Relaxed point defects in Bi2Ti2O7 (Fd-3m)

Each is one defect in a periodic cell, named by the atoms that it adds and removes. Nearby atoms may have rearranged, and its site needn't be the most stable one. Unless it was free, the lattice is the bulk crystal's, which may come from another functional.

One Ti vacancy (Bi16O56Ti15, charge -3, atomic moments summing to 0.9 μB), loosely relaxed in r2SCAN:
87
Lattice="0 10.3218 0 -10.3218 0 0 0 0 10.3218" pbc="T T T"
Ti -5.135 10.274 0.002
Ti -2.647 2.691 0.065
Ti -7.65 7.742 0.058
Bi -7.347 2.514 0.203
Bi -2.36 7.91 0.253
O -1.202 3.901 0.724
O -6.346 9.029 0.713
O -0.71 6.607 1.133
O -3.713 9.695 1.108
O -5.801 1.38 1.222
O -8.884 1.294 1.303
O -3.898 3.426 1.303
O -9.057 4.481 1.296
O -6.982 6.459 1.312
O -3.768 6.514 1.286
O -8.974 8.56 1.325
O -1.835 1.47 1.379
O -1.297 9.061 1.805
O -6.501 3.829 1.945
Bi -0.08 2.772 2.237
Ti -2.504 0.098 2.557
Ti -7.741 5.162 2.593
Bi -5.348 7.51 2.629
Ti -10.314 7.669 2.636
Ti -5.123 2.633 2.703
Bi -2.776 5.105 2.762
Bi -8.027 10.267 2.91
O -3.967 1.173 3.262
O -9.142 6.387 3.28
O -6.614 6.122 3.816
O -1.336 7.021 3.784
O -9.65 9.061 3.832
O -3.339 9.081 3.814
O -1.304 0.684 3.875
O -6.437 1.913 3.921
O -4.164 3.735 3.865
O -1.265 3.773 3.867
O -8.463 3.91 3.938
O -6.458 8.96 3.958
O -3.872 6.49 4.122
O -8.998 1.181 4.505
Ti -2.698 7.644 4.983
Bi -4.911 10.187 4.958
Ti -0.156 0.006 5.238
Ti -7.746 2.554 5.153
Bi -10.152 4.867 5.182
Bi -2.631 2.711 5.343
Bi -7.579 7.514 5.293
O -1.335 8.939 5.824
O -4.048 8.396 6.24
O -9.24 3.179 6.309
O -6.717 3.736 6.278
O -7.06 1.213 6.438
O -2.008 6.449 6.39
O -3.928 1.212 6.519
O -0.884 1.23 6.512
O -9.164 9.564 6.533
O -9.021 6.247 6.562
O -6.192 6.501 6.606
O -3.846 3.968 6.753
O -1.285 3.913 6.869
O -6.545 9.015 7.001
Bi -0.345 7.648 7.434
Bi -5.472 2.451 7.496
Ti -7.819 10.247 7.64
Ti -2.615 5.112 7.68
Ti -5.161 7.814 7.657
Ti -10.286 2.589 7.817
Bi -7.559 5.303 7.876
Bi -2.553 0.283 8.028
O -3.957 6.411 8.338
O -9.114 1.251 8.48
O -9.652 3.928 8.941
O -1.216 5.956 8.882
O -4.48 9.146 8.89
O -6.465 0.869 9.011
O -1.374 1.946 9
O -1.139 9.041 8.99
O -6.093 3.775 9.056
O -6.376 7.029 9.109
O -8.376 9.109 9.131
O -3.151 4.153 9.269
O -3.834 1.403 9.536
O -8.936 6.472 9.637
Bi -4.871 5.325 10.083
Ti -10.274 5.267 10.203
Bi -9.942 10.185 10.215

One interstitial Ti atom (Bi16O56Ti17, charge +5, atomic moments summing to 0.9 μB), loosely relaxed in r2SCAN:
89
Lattice="0 10.3218 0 -10.3218 0 0 0 0 10.3218" pbc="T T T"
Ti -2.708 2.685 0.118
Bi -7.945 2.773 0.08
Ti -7.612 7.545 0.082
O -1.435 4.042 0.672
O -6.389 8.938 0.788
O -7.058 6.186 1.218
O -3.771 9.547 1.242
O -9.091 1.32 1.325
O -1.879 1.356 1.292
O -9.09 4.305 1.289
O -4.306 6.126 1.301
O -0.538 6.443 1.305
O -5.951 1.09 1.361
O -4.022 3.343 1.378
O -8.886 8.374 1.351
O -1.186 9.098 1.813
O -6.549 3.691 1.939
Bi -2.162 5.36 2.322
Bi -7.722 10.073 2.297
Ti -5.266 4.856 2.416
Ti -10.276 7.866 2.527
Ti -2.429 0.043 2.646
Ti -5.164 2.174 2.599
Ti -8.036 5.166 2.619
Bi -4.861 8.021 2.727
Bi -10.18 2.454 2.937
O -3.82 1.222 3.384
O -9.026 6.455 3.463
O -6.324 5.754 3.659
O -1.179 0.727 3.85
O -4.51 3.891 3.821
O -1.344 4.024 3.778
O -1.229 6.99 3.843
O -3.187 8.998 3.786
O -6.388 9.057 3.839
O -8.537 3.83 3.886
O -9.48 9.021 3.902
O -6.397 1.797 3.986
O -3.947 6.545 4.405
O -9.052 1.336 4.529
Bi -0.122 5.39 5.141
Ti -2.587 7.709 5.121
Ti -7.735 2.59 5.237
Bi -2.775 2.854 5.164
Bi -7.877 7.934 5.218
Ti -10.263 10.295 5.199
Bi -5.41 0.196 5.302
Ti -5.186 5.258 5.311
O -1.306 9.054 5.825
O -6.545 3.998 5.875
O -3.831 4.445 6.343
O -1.828 6.384 6.334
O -3.819 8.529 6.426
O -0.69 1.187 6.542
O -6.997 1.304 6.505
O -3.846 1.387 6.474
O -9.002 3.283 6.55
O -9.047 6.531 6.512
O -5.902 6.506 6.454
O -8.98 9.521 6.462
O -1.324 3.797 6.924
O -6.429 9.089 6.94
Bi -2.428 10.183 7.379
Bi -7.838 4.926 7.536
Ti -5.176 7.886 7.599
Ti -0.067 2.517 7.742
Ti -2.43 5.162 7.659
Ti -7.822 0.003 7.882
Bi -5.12 2.347 8.05
Bi -10.06 7.748 8.075
O -3.756 6.526 8.354
O -9.083 1.245 8.555
O -1.184 5.866 8.913
O -6.39 0.651 9.014
O -3.397 3.92 8.988
O -6.312 7.035 9.037
O -8.374 8.937 9.028
O -4.353 9.002 9.045
O -1.325 1.957 9.104
O -9.514 3.827 9.066
O -6.455 3.926 9.106
O -1.413 9.043 9.104
O -9.011 6.44 9.571
O -3.974 1.372 9.696
Bi -5.01 5.391 9.688
Ti -0.012 5.151 10.221
Bi -2.787 7.964 10.231
Bi -0.294 0.337 10.311
Ti -5.158 10.259 10.302

One interstitial Bi atom (Bi17O56Ti16, charge +4, atomic moments summing to 0.9 μB), loosely relaxed in r2SCAN:
89
Lattice="0 10.3218 0 -10.3218 0 0 0 0 10.3218" pbc="T T T"
Ti -10.268 5.177 0.045
Bi -2.324 7.872 0.137
Bi -7.643 2.715 0.379
O -1.302 3.941 0.72
O -6.354 9.036 0.727
O -5.762 1.405 1.1
O -3.792 6.514 1.112
O -1.831 1.3 1.223
O -3.798 9.523 1.209
O -9.053 1.218 1.297
O -3.803 3.393 1.302
O -8.938 4.443 1.29
O -0.785 6.438 1.289
O -6.837 6.471 1.315
O -8.919 8.324 1.358
O -1.217 8.977 1.781
O -6.631 3.647 2.186
Bi -2.463 5.103 2.314
Bi -5.065 7.889 2.327
Ti -4.908 2.416 2.423
Ti -7.69 5.359 2.43
Ti -2.441 10.318 2.445
Ti -10.26 7.689 2.568
Bi -7.854 10.105 2.582
Bi -0.106 2.366 2.681
O -3.733 1.243 3.254
O -9.099 6.276 3.296
O -6.249 1.359 3.628
O -1.2 0.656 3.762
O -1.412 3.873 3.819
O -6.424 8.865 3.843
O -3.249 9.034 3.789
O -1.255 7.003 3.87
O -9.531 8.906 3.867
O -4.609 3.662 4.046
O -6.603 5.483 4.042
O -8.992 1.059 4.145
O -8.97 3.532 4.2
O -3.886 6.532 4.319
Bi -6.798 3.269 4.481
Bi -4.912 10.256 4.875
Bi -10.292 5.254 4.981
Ti -0.088 10.109 5.048
Ti -2.574 7.731 5.055
Bi -2.751 2.869 5.299
Ti -5.03 5.453 5.262
Bi -7.657 7.956 5.441
Ti -8.857 1.914 5.793
O -1.281 9.034 5.905
O -0.302 1.504 6.21
O -3.677 4.609 6.298
O -5.858 6.717 6.319
O -8.939 9.783 6.331
O -4.108 1.402 6.364
O -6.229 4.141 6.392
O -9.052 6.462 6.418
O -3.811 8.562 6.426
O -7.154 1.485 6.519
O -1.795 6.548 6.477
O -9.013 3.538 6.706
O -1.368 3.836 7.038
O -6.485 9.095 7.018
Bi -0.217 7.624 7.657
Ti -5.127 7.852 7.711
Bi -2.839 10.285 7.729
Ti -7.751 0 7.826
Bi -5.431 2.453 7.819
Bi -7.864 5.128 7.835
Ti -2.516 5.231 7.754
Ti -0.098 2.762 7.904
O -9.117 1.289 8.407
O -3.904 6.459 8.357
O -4.351 9.151 8.914
O -1.349 9.156 8.884
O -6.425 0.722 8.99
O -1.284 1.857 9.036
O -3.295 3.97 9.036
O -1.2 5.993 8.983
O -6.37 7.068 9.029
O -9.587 3.915 9.113
O -8.47 9.105 9.092
O -6.552 3.9 9.184
O -3.822 1.309 9.527
O -8.979 6.466 9.644
Bi -10.264 0.207 10.025
Bi -5.007 5.372 9.965
Ti -2.614 2.617 10.239
Ti -7.75 7.773 10.247
Ti -5.146 0.012 10.273

Ti in place of one O atom (Bi16O55Ti17, charge -5, atomic moments summing to 0.8 μB), loosely relaxed in r2SCAN:
88
Lattice="0 10.3218 0 -10.3218 0 0 0 0 10.3218" pbc="T T T"
Bi -7.98 2.404 0.032
Ti -2.493 2.593 0.011
Bi -10.09 0.244 0.152
Bi -5.22 5.014 0.23
O -1.282 3.965 0.575
O -6.304 8.977 0.614
O -5.358 1.313 1.242
O -0.907 6.549 1.225
O -2.092 1.28 1.307
O -3.823 3.465 1.293
O -9.018 4.997 1.269
O -6.835 6.502 1.295
O -9.023 8.183 1.291
O -3.81 9.434 1.254
O -3.928 6.449 1.419
O -6.342 3.969 1.903
Bi -7.725 0.442 2.105
Bi -9.931 2.652 2.164
O -1.149 9.142 2.205
Bi -5.333 7.912 2.388
Ti -0.007 7.539 2.53
Ti -5.079 2.612 2.57
Ti -7.697 5.23 2.59
Ti -2.753 10.267 2.553
Bi -2.662 5.194 2.8
Ti -10.227 0.075 3.101
O -3.85 1.295 3.434
O -8.978 6.481 3.454
O -6.413 1.886 3.832
O -1.286 3.754 3.846
O -8.402 3.854 3.789
O -6.659 9.102 3.774
O -4.335 3.892 3.876
O -6.427 5.979 3.888
O -1.316 6.887 3.856
O -3.355 8.955 3.853
O -1.436 0.655 4.062
O -9.645 8.877 4.065
O -3.791 6.349 4.512
O -9.127 1.201 4.679
Bi -7.863 7.769 5.027
Bi -5.445 0.153 5.092
Bi -2.504 2.375 5.058
Ti -2.615 7.739 5.111
Ti -7.793 2.603 5.153
Bi -0.033 4.999 5.236
Ti -5.231 5.135 5.161
Ti -10.278 0.012 5.599
O -6.453 3.847 5.82
O -1.309 8.968 6.039
O -6.96 1.237 6.326
O -9.078 3.403 6.338
O -3.952 1.209 6.405
O -9.083 6.415 6.432
O -0.939 1.321 6.535
O -3.937 4.41 6.515
O -5.864 6.413 6.462
O -1.77 6.415 6.452
O -3.823 8.412 6.47
O -8.982 9.368 6.554
O -1.28 3.912 6.919
O -6.374 9.058 6.928
Ti -7.657 -0.001 7.746
Ti -2.634 5.15 7.674
Ti -5.209 7.709 7.672
Bi -0.127 7.665 7.721
Bi -2.728 10.139 7.717
Ti -0.014 2.638 7.758
Bi -4.984 2.686 7.825
Bi -7.737 5.276 7.886
O -9.01 1.309 8.004
O -3.838 6.466 8.471
O -6.317 0.68 8.938
O -9.631 4.034 8.907
O -6.486 6.982 8.945
O -3.326 3.84 8.976
O -6.361 3.944 8.979
O -1.323 6.006 8.999
O -4.328 9.005 8.973
O -1.192 1.999 9.078
O -1.373 8.972 9.074
O -8.323 9.128 9.097
O -3.774 1.278 9.401
O -9.017 6.517 9.4
Ti -5.068 0.045 10.216
Bi -2.67 7.567 10.153
Ti -0.023 5.232 10.276
Ti -7.755 7.786 10.282
